Relaxed structures from a DFT study of Co at the coincidence interface of Cu(111) with two sheets of graphene

They can include metastable forms and reference structures, such as a clean host or a free molecule. Learned potentials proposed many of the starting structures, and made any amorphous part.

A periodic cell (C52CoCu83, net moment 1.8 μB), relaxed in r2SCAN+rVV10 with the first 38 atoms held:
136
Lattice="7.5521 4.3602 0 -7.5521 4.3602 0 0 0 22.0995" pbc="T T T"
C -0.976 0.972 15.995
C 1.734 1.643 15.992
C 3.09 1.979 15.993
C -0.589 2.314 15.988
C 0.766 2.649 15.987
C -2.912 2.985 15.992
C -1.557 3.321 15.987
C 3.477 3.32 15.992
C -5.236 3.655 15.992
C 4.833 3.656 15.995
C -3.881 3.991 15.993
C 1.154 3.991 15.98
C 2.509 4.326 15.987
C -6.204 4.662 15.993
C -1.17 4.662 15.98
C 0.186 4.997 15.978
C 5.22 4.997 15.995
C -3.493 5.333 15.992
C -2.138 5.668 15.987
C 2.897 5.668 15.988
C 4.252 6.003 15.995
C 0.573 6.339 15.98
C 1.929 6.674 15.987
C -1.75 7.01 15.988
C -0.395 7.345 15.987
C -0.008 8.686 15.992
Cu -1.072 1.363 19.25
Cu 5.219 3.543 19.25
Cu 3.962 5.725 19.25
Cu 1.446 1.365 19.251
Cu -4.851 3.544 19.251
Cu -2.331 3.541 19.253
Cu 0.188 3.544 19.256
Cu 2.705 3.545 19.253
Cu -3.59 5.722 19.251
Cu -1.074 5.722 19.256
Cu 1.443 5.726 19.256
Cu 0.183 7.905 19.253
Cu -2.326 2.093 1.233
Cu 0.191 2.093 1.233
Cu 2.709 2.093 1.234
Cu -6.102 4.274 1.233
Cu -3.585 4.273 1.233
Cu -1.068 4.274 1.234
Cu 1.45 4.274 1.234
Cu 3.967 4.273 1.233
Cu 6.484 4.274 1.232
Cu -2.326 6.454 1.233
Cu 0.191 6.454 1.233
Cu 2.708 6.454 1.233
Cu -1.069 1.366 3.287
Cu 1.45 1.366 3.288
Cu -4.844 3.547 3.287
Cu -2.327 3.546 3.288
Cu 0.191 3.545 3.285
Cu 2.708 3.546 3.288
Cu 5.225 3.547 3.287
Cu -3.585 5.726 3.287
Cu -1.068 5.727 3.287
Cu 1.449 5.727 3.286
Cu 3.965 5.727 3.286
Cu 0.19 7.907 3.285
Cu 0.19 0.64 5.34
Cu -3.586 2.821 5.341
Cu -1.067 2.817 5.342
Cu 1.45 2.817 5.343
Cu 3.967 2.821 5.34
Cu -4.843 5 5.342
Cu -2.325 5 5.341
Cu 0.191 4.993 5.336
Cu 2.706 5.001 5.341
Cu 5.223 5.001 5.339
Cu -1.067 7.18 5.338
Cu 1.448 7.179 5.338
Cu -2.323 2.097 7.387
Cu 0.197 2.093 7.395
Cu 2.715 2.096 7.39
Cu -6.097 4.275 7.388
Cu -3.577 4.28 7.39
Cu -1.063 4.272 7.389
Cu 1.454 4.274 7.389
Cu 3.966 4.28 7.387
Cu 6.484 4.276 7.383
Cu 0.195 6.445 7.378
Cu -2.32 6.459 7.386
Cu 2.711 6.462 7.389
Cu -1.068 1.367 9.425
Cu 1.463 1.373 9.431
Cu -2.318 3.549 9.422
Cu 5.213 3.549 9.424
Cu -4.824 3.554 9.433
Cu 0.194 3.554 9.428
Cu 2.707 3.552 9.422
Cu -3.579 5.731 9.425
Cu -1.069 5.733 9.423
Cu 1.454 5.737 9.423
Cu 3.969 5.73 9.42
Co 0.195 7.916 9.393
C 0.364 1.311 12.684
C 1.719 1.647 12.682
C -1.96 1.982 12.697
C -0.605 2.317 12.689
C -4.284 2.653 12.688
C -2.928 2.988 12.692
C 2.106 2.988 12.685
C 3.461 3.324 12.693
C -5.252 3.659 12.68
C -0.217 3.659 12.683
C 1.138 3.995 12.683
C 6.172 3.994 12.696
C -2.541 4.33 12.688
C -1.186 4.665 12.686
C 3.849 4.666 12.698
C -4.865 5.001 12.683
C 5.204 5.001 12.702
C -3.51 5.336 12.687
C 1.525 5.336 12.682
C 2.881 5.672 12.69
C -0.799 6.007 12.686
C 0.557 6.342 12.681
C -3.123 6.678 12.693
C -1.767 7.013 12.695
C 0.944 7.683 12.678
C -0.024 8.69 12.684
Cu 0.186 0.638 21.285
Cu -3.591 2.817 21.285
Cu -1.073 2.817 21.286
Cu 1.445 2.817 21.287
Cu 3.962 2.816 21.285
Cu -4.849 4.997 21.285
Cu -2.333 4.996 21.286
Cu 0.185 4.997 21.288
Cu 2.704 4.997 21.286
Cu 5.22 4.997 21.283
Cu -1.074 7.178 21.286
Cu 1.444 7.178 21.286

A periodic cell (C52CoCu83, net moment 1.8 μB), relaxed in r2SCAN+rVV10 with the first 38 atoms held:
136
Lattice="7.5521 4.3602 0 -7.5521 4.3602 0 0 0 22.0995" pbc="T T T"
C -0.976 0.972 15.995
C 1.734 1.643 15.992
C 3.09 1.979 15.993
C -0.589 2.314 15.988
C 0.766 2.649 15.987
C -2.912 2.985 15.992
C -1.557 3.321 15.987
C 3.477 3.32 15.992
C -5.236 3.655 15.992
C 4.833 3.656 15.995
C -3.881 3.991 15.993
C 1.154 3.991 15.98
C 2.509 4.326 15.987
C -6.204 4.662 15.993
C -1.17 4.662 15.98
C 0.186 4.997 15.978
C 5.22 4.997 15.995
C -3.493 5.333 15.992
C -2.138 5.668 15.987
C 2.897 5.668 15.988
C 4.252 6.003 15.995
C 0.573 6.339 15.98
C 1.929 6.674 15.987
C -1.75 7.01 15.988
C -0.395 7.345 15.987
C -0.008 8.686 15.992
Cu -1.072 1.363 19.25
Cu 5.219 3.543 19.25
Cu 3.962 5.725 19.25
Cu 1.446 1.365 19.251
Cu -4.851 3.544 19.251
Cu -2.331 3.541 19.253
Cu 0.188 3.544 19.256
Cu 2.705 3.545 19.253
Cu -3.59 5.722 19.251
Cu -1.074 5.722 19.256
Cu 1.443 5.726 19.256
Cu 0.183 7.905 19.253
Cu -2.327 2.094 1.232
Cu 0.19 2.094 1.233
Cu 2.708 2.094 1.233
Cu -6.104 4.274 1.234
Cu -3.587 4.273 1.234
Cu -1.07 4.274 1.234
Cu 1.449 4.274 1.233
Cu 3.966 4.273 1.233
Cu 6.483 4.275 1.233
Cu -2.327 6.454 1.234
Cu 0.189 6.454 1.234
Cu 2.707 6.454 1.233
Cu -1.069 1.367 3.287
Cu 1.447 1.367 3.287
Cu -4.846 3.546 3.288
Cu -2.329 3.547 3.288
Cu 0.189 3.547 3.285
Cu 2.706 3.547 3.286
Cu 5.223 3.547 3.287
Cu -3.588 5.727 3.286
Cu -1.071 5.727 3.288
Cu 1.447 5.727 3.287
Cu 3.967 5.728 3.284
Cu 0.188 7.907 3.286
Cu 0.188 0.637 5.34
Cu -3.587 2.821 5.342
Cu -1.071 2.82 5.34
Cu 1.446 2.821 5.338
Cu 3.962 2.82 5.341
Cu -4.849 4.999 5.341
Cu -2.332 5.001 5.342
Cu 0.188 4.999 5.339
Cu 2.71 5.003 5.335
Cu 5.224 5.002 5.341
Cu -1.073 7.178 5.342
Cu 1.445 7.178 5.342
Cu -2.324 2.099 7.393
Cu 0.194 2.093 7.385
Cu 2.705 2.095 7.387
Cu -6.104 4.271 7.39
Cu -3.588 4.277 7.39
Cu -1.068 4.278 7.387
Cu 1.46 4.282 7.377
Cu 3.97 4.277 7.386
Cu 6.485 4.275 7.387
Cu -2.331 6.456 7.39
Cu 0.187 6.453 7.39
Cu 2.709 6.457 7.388
Cu -1.064 1.369 9.424
Cu 1.458 1.355 9.429
Cu -4.845 3.541 9.424
Co 0.187 3.549 9.393
Cu 2.707 3.541 9.421
Cu -2.333 3.556 9.429
Cu 5.223 3.555 9.418
Cu -3.588 5.728 9.425
Cu -1.08 5.743 9.432
Cu 1.441 5.726 9.424
Cu 3.963 5.727 9.422
Cu 0.19 7.91 9.423
C 0.363 1.316 12.692
C 1.718 1.652 12.688
C -1.96 1.987 12.697
C -0.605 2.322 12.688
C -4.284 2.659 12.692
C -2.928 2.994 12.692
C 2.106 2.994 12.687
C 3.461 3.329 12.692
C -5.252 3.664 12.688
C -0.218 3.664 12.677
C 1.138 4 12.681
C 6.172 4 12.698
C -2.541 4.335 12.684
C -1.186 4.671 12.679
C 3.848 4.671 12.698
C -4.865 5.006 12.687
C 5.204 5.006 12.702
C -3.51 5.342 12.685
C 1.525 5.342 12.684
C 2.881 5.677 12.694
C -0.799 6.012 12.683
C 0.557 6.348 12.686
C -3.123 6.683 12.69
C -1.767 7.019 12.692
C 0.944 7.689 12.689
C -0.024 8.695 12.695
Cu 0.185 0.638 21.285
Cu -3.592 2.817 21.285
Cu -1.074 2.817 21.286
Cu 1.445 2.817 21.286
Cu 3.962 2.816 21.285
Cu -4.85 4.997 21.285
Cu -2.333 4.996 21.286
Cu 0.185 4.997 21.288
Cu 2.703 4.997 21.285
Cu 5.22 4.997 21.283
Cu -1.074 7.178 21.286
Cu 1.443 7.178 21.287

A slab (C52Cu84), relaxed in r2SCAN+rVV10 with the first 38 atoms held:
136
Lattice="7.5521 4.3602 0 -7.5521 4.3602 0 0 0 31.86" pbc="T T F"
C -0.976 0.973 9.832
C 1.734 1.643 9.829
C 3.09 1.979 9.83
C -0.589 2.314 9.825
C 0.766 2.649 9.824
C -2.913 2.985 9.829
C -1.558 3.321 9.824
C 3.478 3.32 9.829
C -5.236 3.655 9.829
C 4.833 3.656 9.832
C -3.881 3.991 9.83
C 1.154 3.991 9.818
C 2.509 4.326 9.824
C -6.204 4.662 9.83
C -1.17 4.662 9.818
C 0.186 4.997 9.815
C 5.22 4.997 9.832
C -3.494 5.333 9.829
C -2.138 5.669 9.824
C 2.897 5.668 9.825
C 4.252 6.003 9.832
C 0.573 6.339 9.818
C 1.929 6.674 9.824
C -1.75 7.01 9.825
C -0.395 7.345 9.824
C -0.008 8.687 9.829
Cu -1.072 1.363 13.087
Cu 1.446 1.365 13.088
Cu -4.851 3.545 13.088
Cu -2.331 3.542 13.09
Cu 0.188 3.544 13.093
Cu 2.705 3.546 13.09
Cu 5.22 3.543 13.087
Cu -3.59 5.722 13.088
Cu -1.074 5.722 13.093
Cu 1.443 5.726 13.093
Cu 3.961 5.725 13.087
Cu 0.183 7.905 13.09
C 0.015 0.01 6.461
C 0.402 1.352 6.461
C 1.758 1.687 6.461
C -1.921 2.023 6.461
C -0.566 2.358 6.461
C -4.245 2.694 6.461
C -2.89 3.029 6.461
C 2.145 3.029 6.461
C 3.501 3.364 6.461
C -5.213 3.7 6.461
C -0.179 3.7 6.46
C 1.177 4.035 6.46
C 6.212 4.035 6.461
C -2.502 4.371 6.46
C -1.147 4.706 6.46
C 3.888 4.706 6.461
C -4.826 5.041 6.461
C 5.243 5.041 6.462
C -3.47 5.377 6.461
C 1.564 5.377 6.46
C 2.92 5.712 6.461
C -0.759 6.048 6.46
C 0.596 6.383 6.46
C -3.083 6.718 6.461
C -1.728 7.054 6.461
C 0.983 7.724 6.46
Cu 0.185 0.638 15.125
Cu -3.592 2.817 15.126
Cu -1.074 2.816 15.127
Cu 1.445 2.817 15.127
Cu 3.962 2.816 15.126
Cu -4.85 4.997 15.126
Cu -2.333 4.996 15.127
Cu 0.185 4.997 15.129
Cu 2.703 4.997 15.127
Cu 5.22 4.997 15.124
Cu -1.074 7.178 15.127
Cu 1.443 7.178 15.127
Cu -2.327 2.093 17.176
Cu 0.191 2.093 17.177
Cu 2.708 2.093 17.177
Cu -6.103 4.274 17.177
Cu -3.586 4.273 17.177
Cu -1.068 4.273 17.178
Cu 1.45 4.273 17.178
Cu 3.967 4.273 17.176
Cu 6.484 4.274 17.176
Cu -2.327 6.453 17.177
Cu 0.19 6.454 17.178
Cu 2.708 6.453 17.177
Cu -1.069 1.366 19.233
Cu 1.449 1.366 19.234
Cu -4.845 3.546 19.234
Cu -2.328 3.546 19.234
Cu 0.19 3.546 19.234
Cu 2.708 3.546 19.234
Cu 5.225 3.546 19.233
Cu -3.586 5.726 19.234
Cu -1.069 5.726 19.234
Cu 1.449 5.726 19.234
Cu 3.966 5.726 19.233
Cu 0.19 7.907 19.234
Cu 0.19 0.64 21.291
Cu -3.586 2.82 21.291
Cu -1.069 2.82 21.291
Cu 1.449 2.82 21.291
Cu 3.966 2.82 21.291
Cu -4.845 5 21.291
Cu -2.327 5 21.291
Cu 0.19 5 21.291
Cu 2.707 5 21.291
Cu 5.225 5 21.291
Cu -1.069 7.18 21.291
Cu 1.449 7.18 21.291
Cu -2.322 2.096 23.342
Cu 0.195 2.096 23.342
Cu 2.712 2.096 23.342
Cu -6.098 4.276 23.342
Cu -3.581 4.276 23.342
Cu -1.064 4.276 23.342
Cu 1.454 4.276 23.342
Cu 3.971 4.276 23.342
Cu 6.489 4.276 23.342
Cu -2.322 6.456 23.342
Cu 0.195 6.456 23.342
Cu 2.712 6.456 23.342
Cu -1.065 1.369 25.381
Cu 1.453 1.369 25.381
Cu -4.841 3.549 25.381
Cu -2.323 3.549 25.381
Cu 0.194 3.549 25.381
Cu 2.712 3.549 25.381
Cu 5.229 3.549 25.381
Cu -3.582 5.729 25.381
Cu -1.065 5.729 25.381
Cu 1.453 5.729 25.381
Cu 3.97 5.729 25.381
Cu 0.194 7.909 25.381

A slab (C52CoCu83, net moment 1.8 μB), relaxed in r2SCAN+rVV10 with the first 38 atoms held:
136
Lattice="7.5521 4.3602 0 -7.5521 4.3602 0 0 0 31.86" pbc="T T F"
C -0.976 0.972 9.832
C 1.734 1.643 9.83
C 3.09 1.979 9.83
C -0.589 2.314 9.825
C 0.766 2.649 9.824
C -2.912 2.985 9.829
C -1.557 3.321 9.824
C 3.477 3.32 9.829
C -5.236 3.655 9.83
C 4.833 3.656 9.832
C -3.881 3.991 9.83
C 1.154 3.991 9.818
C 2.509 4.326 9.824
C -6.204 4.662 9.83
C -1.17 4.662 9.818
C 0.186 4.997 9.815
C 5.22 4.997 9.832
C -3.493 5.333 9.83
C -2.138 5.668 9.824
C 2.897 5.668 9.825
C 4.252 6.003 9.832
C 0.573 6.339 9.818
C 1.929 6.674 9.824
C -1.75 7.01 9.825
C -0.395 7.345 9.824
C -0.008 8.686 9.829
Cu -1.072 1.363 13.087
Cu 1.446 1.365 13.088
Cu -4.851 3.544 13.088
Cu -2.331 3.541 13.09
Cu 0.188 3.544 13.093
Cu 2.705 3.545 13.09
Cu 5.219 3.543 13.087
Cu -3.59 5.722 13.088
Cu -1.074 5.722 13.093
Cu 1.443 5.726 13.093
Cu 3.962 5.725 13.087
Cu 0.183 7.905 13.09
C 0.374 1.331 6.468
C 1.73 1.667 6.468
C -1.949 2.002 6.468
C -0.594 2.338 6.468
C -4.273 2.673 6.468
C -2.918 3.008 6.468
C 2.117 3.008 6.468
C 3.473 3.344 6.468
C -5.241 3.679 6.468
C -0.207 3.679 6.466
C 1.149 4.015 6.467
C 6.184 4.014 6.468
C -2.53 4.35 6.468
C -1.175 4.685 6.467
C 3.86 4.685 6.468
C -4.854 5.021 6.468
C 5.215 5.021 6.469
C -3.498 5.356 6.468
C 1.536 5.356 6.466
C 2.892 5.692 6.468
C -0.787 6.027 6.466
C 0.568 6.362 6.467
C -3.111 6.698 6.468
C -1.756 7.033 6.468
C 0.955 7.704 6.468
C -0.013 8.71 6.468
Cu 0.185 0.638 15.125
Cu -3.592 2.817 15.125
Cu -1.074 2.816 15.127
Cu 1.444 2.817 15.127
Cu 3.962 2.816 15.125
Cu -4.85 4.997 15.126
Cu -2.333 4.996 15.127
Cu 0.184 4.997 15.13
Cu 2.702 4.997 15.126
Cu 5.219 4.997 15.124
Cu -1.074 7.177 15.126
Cu 1.443 7.178 15.127
Cu -2.328 2.092 17.177
Cu 0.19 2.093 17.177
Cu 2.707 2.093 17.176
Cu -6.104 4.273 17.177
Cu -3.587 4.273 17.177
Cu -1.07 4.272 17.178
Cu 1.449 4.273 17.178
Cu 3.966 4.273 17.176
Cu 6.483 4.273 17.175
Cu -2.328 6.453 17.177
Cu 0.189 6.453 17.178
Cu 2.707 6.453 17.177
Cu -1.07 1.365 19.233
Cu 1.448 1.366 19.234
Cu -4.846 3.546 19.234
Cu -2.329 3.545 19.233
Cu 0.189 3.546 19.234
Cu 2.706 3.546 19.234
Cu 5.224 3.546 19.234
Cu -3.587 5.726 19.233
Cu -1.07 5.726 19.234
Cu 1.448 5.726 19.233
Cu 3.965 5.726 19.234
Cu 0.188 7.906 19.234
Cu 0.188 0.638 21.29
Cu -3.585 2.82 21.293
Cu -1.071 2.819 21.291
Cu 1.445 2.82 21.293
Cu 3.964 2.819 21.29
Cu -4.847 5 21.29
Cu -2.329 4.998 21.291
Cu 0.188 4.999 21.292
Cu 2.707 5 21.29
Cu 5.224 4.997 21.29
Cu -1.07 7.177 21.293
Cu 1.449 7.179 21.29
Cu -2.325 2.092 23.344
Cu 0.194 2.092 23.344
Cu 2.71 2.096 23.342
Cu -6.1 4.275 23.342
Cu -3.585 4.275 23.344
Cu 1.455 4.276 23.345
Cu 3.97 4.276 23.342
Cu 6.487 4.274 23.341
Cu -2.326 6.458 23.344
Cu 0.195 6.457 23.345
Cu 2.712 6.456 23.342
Co -1.065 4.275 23.361
Cu -1.066 1.366 25.379
Cu 1.454 1.367 25.383
Cu -4.845 3.546 25.384
Cu -2.329 3.546 25.388
Cu 0.197 3.546 25.389
Cu 2.713 3.546 25.384
Cu 5.228 3.551 25.383
Cu -3.585 5.729 25.379
Cu -1.066 5.733 25.389
Cu 1.453 5.729 25.38
Cu 3.965 5.727 25.384
Cu 0.193 7.912 25.384

A slab (C52CoCu83, net moment 1.9 μB), relaxed in r2SCAN+rVV10 with the first 38 atoms held:
136
Lattice="7.5521 4.3602 0 -7.5521 4.3602 0 0 0 31.86" pbc="T T F"
C -0.976 0.972 9.832
C 1.734 1.643 9.83
C 3.09 1.979 9.83
C -0.589 2.314 9.825
C 0.766 2.649 9.824
C -2.912 2.985 9.829
C -1.557 3.321 9.824
C 3.477 3.32 9.829
C -5.236 3.655 9.83
C 4.833 3.656 9.832
C -3.881 3.991 9.83
C 1.154 3.991 9.818
C 2.509 4.326 9.824
C -6.204 4.662 9.83
C -1.17 4.662 9.818
C 0.186 4.997 9.815
C 5.22 4.997 9.832
C -3.493 5.333 9.83
C -2.138 5.668 9.824
C 2.897 5.668 9.825
C 4.252 6.003 9.832
C 0.573 6.339 9.818
C 1.929 6.674 9.824
C -1.75 7.01 9.825
C -0.395 7.345 9.824
C -0.008 8.686 9.829
Cu -1.072 1.363 13.087
Cu 1.446 1.365 13.088
Cu -4.851 3.544 13.088
Cu -2.331 3.541 13.09
Cu 0.188 3.544 13.093
Cu 2.705 3.545 13.09
Cu 5.219 3.543 13.087
Cu -3.59 5.722 13.088
Cu -1.074 5.722 13.093
Cu 1.443 5.726 13.093
Cu 3.962 5.725 13.087
Cu 0.183 7.905 13.09
C 0.335 1.32 6.47
C 1.691 1.656 6.47
C -1.988 1.991 6.47
C -0.633 2.327 6.47
C -4.312 2.662 6.47
C -2.957 2.997 6.47
C 2.078 2.997 6.469
C 3.434 3.333 6.47
C -5.28 3.668 6.47
C -0.246 3.668 6.468
C 1.11 4.004 6.468
C 6.145 4.003 6.47
C -2.569 4.339 6.47
C 7.5 4.339 6.47
C -1.214 4.674 6.468
C 3.821 4.674 6.47
C -4.893 5.01 6.47
C 5.176 5.01 6.471
C -3.538 5.345 6.47
C 1.497 5.345 6.468
C 2.853 5.681 6.47
C -0.827 6.016 6.468
C 0.529 6.351 6.468
C -3.15 6.687 6.47
C -1.795 7.022 6.47
C 0.916 7.693 6.469
Cu 0.185 0.637 15.125
Cu -3.592 2.817 15.125
Cu -1.074 2.816 15.126
Cu 1.445 2.817 15.127
Cu 3.961 2.816 15.126
Cu -4.85 4.997 15.126
Cu -2.333 4.996 15.127
Cu 0.185 4.997 15.129
Cu 2.703 4.997 15.126
Cu 5.22 4.997 15.124
Cu -1.074 7.177 15.127
Cu 1.443 7.178 15.127
Cu -2.328 2.093 17.175
Cu 0.19 2.093 17.177
Cu 2.708 2.093 17.177
Cu -6.104 4.274 17.177
Cu -3.587 4.273 17.177
Cu -1.069 4.273 17.178
Cu 1.45 4.274 17.177
Cu 3.966 4.273 17.176
Cu 6.483 4.274 17.176
Cu -2.327 6.453 17.177
Cu 0.19 6.453 17.178
Cu 2.707 6.454 17.177
Cu -1.07 1.366 19.233
Cu 1.448 1.367 19.235
Cu -4.846 3.547 19.234
Cu -2.328 3.546 19.233
Cu 0.192 3.548 19.232
Cu 2.708 3.546 19.234
Cu 5.224 3.545 19.233
Cu -3.587 5.726 19.233
Cu -1.069 5.726 19.235
Cu 1.448 5.727 19.235
Cu 3.965 5.726 19.231
Cu 0.188 7.907 19.233
Cu 0.187 0.64 21.292
Cu -3.587 2.819 21.288
Cu -1.064 2.823 21.285
Cu 1.45 2.821 21.294
Cu 3.965 2.817 21.291
Cu -4.847 4.998 21.292
Cu -2.329 4.997 21.292
Cu 0.192 5.001 21.294
Cu 2.706 4.999 21.291
Cu 5.223 5 21.288
Cu -1.072 7.179 21.292
Cu 1.445 7.181 21.291
Cu -2.313 2.102 23.329
Cu 0.195 2.096 23.343
Cu 2.71 2.093 23.345
Cu -6.106 4.277 23.345
Cu -3.587 4.271 23.343
Cu -1.063 4.276 23.343
Cu 3.971 4.272 23.339
Cu 6.481 4.274 23.343
Cu -2.326 6.449 23.345
Cu 0.191 6.456 23.345
Cu 2.708 6.459 23.339
Cu 1.455 4.277 23.35
Co 3.963 5.725 25.345
Cu -1.073 1.362 25.382
Cu 1.444 1.372 25.382
Cu -2.334 3.546 25.382
Cu 0.189 3.546 25.386
Cu 2.713 3.542 25.389
Cu 5.233 3.53 25.39
Cu -4.855 3.562 25.39
Cu -3.587 5.725 25.383
Cu -1.066 5.72 25.382
Cu 1.449 5.734 25.39
Cu 0.188 7.907 25.384

A slab (C52CoCu84, net moment 2.7 μB), relaxed in r2SCAN+rVV10 with the first 38 atoms held:
137
Lattice="7.5521 4.3602 0 -7.5521 4.3602 0 0 0 31.86" pbc="T T F"
C -0.976 0.972 9.832
C 1.734 1.643 9.83
C 3.09 1.979 9.83
C -0.589 2.314 9.825
C 0.766 2.649 9.824
C -2.912 2.985 9.829
C -1.557 3.321 9.824
C 3.477 3.32 9.829
C -5.236 3.655 9.83
C 4.833 3.656 9.832
C -3.881 3.991 9.83
C 1.154 3.991 9.818
C 2.509 4.326 9.824
C -6.204 4.662 9.83
C -1.17 4.662 9.818
C 0.186 4.997 9.815
C 5.22 4.997 9.832
C -3.493 5.333 9.83
C -2.138 5.668 9.824
C 2.897 5.668 9.825
C 4.252 6.003 9.832
C 0.573 6.339 9.818
C 1.929 6.674 9.824
C -1.75 7.01 9.825
C -0.395 7.345 9.824
C -0.008 8.686 9.829
Cu -1.072 1.363 13.087
Cu 1.446 1.365 13.088
Cu -4.851 3.544 13.088
Cu -2.331 3.541 13.09
Cu 0.188 3.544 13.093
Cu 2.705 3.545 13.09
Cu 5.219 3.543 13.087
Cu -3.59 5.722 13.088
Cu -1.074 5.722 13.093
Cu 1.443 5.726 13.093
Cu 3.962 5.725 13.087
Cu 0.183 7.905 13.09
Co -0.366 7.377 4.707
C 0.414 1.347 6.477
C 1.768 1.675 6.476
C -1.914 2.012 6.486
C -0.557 2.345 6.481
C -4.234 2.681 6.485
C -2.881 3.016 6.486
C 2.154 3.016 6.474
C 3.508 3.352 6.476
C -5.195 3.689 6.487
C -0.171 3.685 6.48
C 1.186 4.021 6.476
C 6.214 4.03 6.495
C -7.526 4.364 6.482
C -2.495 4.356 6.484
C -1.141 4.683 6.486
C 3.895 4.694 6.483
C -4.815 5.029 6.481
C 5.245 5.036 6.49
C -3.462 5.364 6.48
C 1.578 5.357 6.477
C 2.928 5.699 6.481
C -0.754 6.025 6.492
C 0.609 6.365 6.481
C -3.083 6.704 6.476
C -1.725 7.04 6.481
C 1.002 7.713 6.492
Cu 0.185 0.637 15.126
Cu -3.592 2.816 15.126
Cu -1.074 2.816 15.127
Cu 1.445 2.817 15.128
Cu 3.962 2.816 15.126
Cu -4.85 4.997 15.126
Cu -2.333 4.996 15.128
Cu 0.185 4.997 15.13
Cu 2.703 4.997 15.127
Cu 5.22 4.997 15.125
Cu -1.074 7.177 15.127
Cu 1.443 7.178 15.128
Cu -2.328 2.093 17.177
Cu 0.19 2.093 17.177
Cu 2.708 2.093 17.177
Cu -6.104 4.274 17.177
Cu -3.587 4.273 17.177
Cu -1.069 4.273 17.178
Cu 1.449 4.273 17.178
Cu 3.966 4.273 17.177
Cu 6.483 4.273 17.177
Cu -2.327 6.453 17.178
Cu 0.19 6.453 17.178
Cu 2.707 6.453 17.177
Cu -1.07 1.366 19.234
Cu 1.448 1.366 19.235
Cu -4.846 3.546 19.235
Cu -2.329 3.546 19.234
Cu 0.189 3.546 19.235
Cu 2.707 3.546 19.234
Cu 5.224 3.546 19.234
Cu -3.587 5.726 19.235
Cu -1.07 5.726 19.235
Cu 1.448 5.726 19.235
Cu 3.965 5.726 19.234
Cu 0.189 7.906 19.235
Cu 0.189 0.639 21.292
Cu -3.587 2.819 21.292
Cu -1.07 2.819 21.292
Cu 1.448 2.819 21.292
Cu 3.965 2.819 21.292
Cu -4.846 4.999 21.292
Cu -2.328 4.999 21.292
Cu 0.189 4.999 21.292
Cu 2.706 4.999 21.292
Cu 5.224 4.999 21.291
Cu -1.07 7.179 21.292
Cu 1.448 7.179 21.292
Cu -2.324 2.095 23.343
Cu 0.194 2.095 23.343
Cu 2.711 2.095 23.343
Cu -6.1 4.275 23.343
Cu -3.582 4.275 23.343
Cu -1.065 4.275 23.343
Cu 1.453 4.275 23.343
Cu 3.97 4.275 23.343
Cu 6.487 4.275 23.343
Cu -2.324 6.455 23.343
Cu 0.194 6.455 23.343
Cu 2.711 6.455 23.343
Cu -1.066 1.368 25.382
Cu 1.452 1.368 25.382
Cu -4.842 3.548 25.382
Cu -2.325 3.548 25.382
Cu 0.193 3.548 25.382
Cu 2.71 3.548 25.382
Cu 5.228 3.548 25.382
Cu -3.583 5.728 25.382
Cu -1.066 5.728 25.382
Cu 1.452 5.728 25.382
Cu 3.969 5.728 25.382
Cu 0.193 7.908 25.382
